Relaxed structures from a DFT study of the aqueous cleavage of the Si-C bond of Si(CH2SiH3)2F-CH2SiH3 (a cluster model of SiC or SiCO) by F⁻; 3 further explicit waters

They can include metastable forms and fragments. Learned potentials proposed many of the starting structures.

The reactants' complex (3 C, 2 F, 21 H, 3 O and 4 Si atoms, charge -1, singlet), relaxed in B3LYP-D4 in a continuum of water:
33
pbc="F F F"
F 0.538 -0.422 -1.89
Si -0.179 0.482 -0.704
C -0.963 -0.729 0.461
Si -2.35 -1.803 -0.188
C 1.193 1.44 0.1
Si 2.146 2.656 -0.956
C -1.414 1.573 -1.558
Si -2.39 2.742 -0.466
F 1.963 -2.543 1.386
O 2.908 -1.885 -0.941
O 1.561 -0.699 3.156
O 0.126 -4.34 1.105
H -1.349 -0.157 1.324
H -0.163 -1.384 0.847
H -3.505 -0.971 -0.616
H -1.906 -2.603 -1.359
H -2.828 -2.743 0.859
H 0.757 1.994 0.952
H 1.907 0.716 0.529
H 1.252 3.73 -1.462
H 3.236 3.295 -0.174
H 2.757 1.978 -2.129
H -2.137 0.936 -2.099
H -0.89 2.18 -2.318
H -3.159 1.987 0.557
H -3.349 3.541 -1.272
H -1.481 3.681 0.241
H 2.181 -1.433 -1.396
H 2.533 -2.127 -0.049
H 1.089 0.011 2.698
H 1.707 -1.397 2.456
H -0.609 -4.076 1.676
H 0.818 -3.63 1.232

The products' complex (3 C, 2 F, 21 H, 3 O and 4 Si atoms, charge -1, singlet), relaxed in B3LYP-D4 in a continuum of water:
33
pbc="F F F"
F -3.158 0.302 -0.698
Si -1.538 0.497 -0.016
C -1.649 2.374 -0.118
Si -2.42 3.167 1.382
C -0.76 -0.502 -1.409
Si -0.755 -2.346 -1.137
C 3.263 0.678 -1.027
Si 3.273 -0.987 -1.873
F 0.033 0.615 0.831
O 1.788 -1.088 1.894
O -2.095 -0.299 1.388
O -0.661 -1.828 3.178
H -0.642 2.806 -0.241
H -2.253 2.666 -0.993
H -2.509 4.648 1.24
H -1.632 2.895 2.615
H -3.803 2.669 1.615
H 0.281 -0.176 -1.565
H -1.311 -0.316 -2.346
H -2.14 -2.87 -0.98
H 0.01 -2.734 0.076
H -0.144 -3.068 -2.289
H 3.792 0.624 -0.062
H 3.76 1.436 -1.654
H 2.554 -0.936 -3.174
H 2.609 -2.019 -1.031
H 4.663 -1.445 -2.139
H 1.999 -1.754 1.222
H 1.183 -0.46 1.435
H -3.022 -0.564 1.308
H 2.23 1.008 -0.834
H 0.252 -1.705 2.847
H -1.197 -1.285 2.553

An intermediate (3 C, 2 F, 21 H, 3 O and 4 Si atoms, charge -1, singlet), relaxed in B3LYP-D4 in a continuum of water:
33
pbc="F F F"
F 0.472 -0.32 -0.935
Si -0.326 0.901 0.317
C 1.351 1.771 0.401
Si 1.593 3.097 -0.885
C -0.678 -0.574 1.445
Si 0.553 -0.821 2.822
C -1.57 1.36 -1.031
Si -3.241 0.551 -0.864
F -1.049 2.031 1.452
O 2.718 -1.677 -0.481
O 1.113 -4.008 -0.496
O -0.78 -2.456 -1.907
H 2.171 1.046 0.28
H 1.466 2.248 1.389
H 0.569 4.171 -0.763
H 1.5 2.549 -2.266
H 2.926 3.751 -0.763
H -1.658 -0.422 1.929
H -0.731 -1.512 0.871
H 0.637 0.375 3.703
H 1.924 -1.085 2.308
H 0.186 -1.977 3.687
H -1.747 2.449 -0.991
H -1.179 1.121 -2.033
H -3.153 -0.933 -0.939
H -3.889 0.888 0.432
H -4.171 0.983 -1.945
H 2.997 -1.464 0.423
H 1.919 -1.116 -0.629
H 1.764 -3.276 -0.429
H 0.366 -3.588 -0.977
H -1.684 -2.441 -1.559
H -0.371 -1.623 -1.566

A reactant or product on its own (3 C, 1 F, 15 H and 4 Si atoms, singlet), relaxed in B3LYP-D4 in a continuum of water:
23
pbc="F F F"
F 1.048 1.313 -1.482
Si 0.107 0.402 -0.483
C -1.182 1.544 0.215
Si -0.595 3.131 1.016
C -0.642 -0.932 -1.536
Si -1.724 -2.186 -0.661
C 1.24 -0.271 0.827
Si 2.597 -1.44 0.284
H -1.891 1.805 -0.592
H -1.756 0.974 0.968
H -1.744 3.9 1.565
H 0.107 3.996 0.033
H 0.343 2.848 2.134
H 0.167 -1.483 -2.047
H -1.252 -0.45 -2.322
H -2.887 -1.521 -0.017
H -0.96 -2.898 0.396
H -2.241 -3.198 -1.619
H 1.707 0.579 1.356
H 0.615 -0.798 1.572
H 3.482 -0.796 -0.722
H 2.025 -2.668 -0.327
H 3.437 -1.85 1.44

A reactant or product on its own (2 C, 2 F, 10 H and 3 Si atoms, singlet), relaxed in B3LYP-D4 in a continuum of water:
17
pbc="F F F"
F 1.136 -1.519 1.527
Si 0.13 -0.77 0.498
F -1.337 -1.204 1.04
C 0.364 -1.466 -1.185
Si -0.762 -0.843 -2.557
C 0.324 1.046 0.689
Si 0.23 1.783 2.417
H 1.407 -1.263 -1.489
H 0.254 -2.564 -1.122
H -2.186 -1.106 -2.224
H -0.587 0.619 -2.748
H -0.437 -1.532 -3.831
H -0.449 1.529 0.064
H 1.3 1.324 0.25
H 0.37 3.259 2.346
H -1.074 1.462 3.052
H 1.317 1.245 3.273
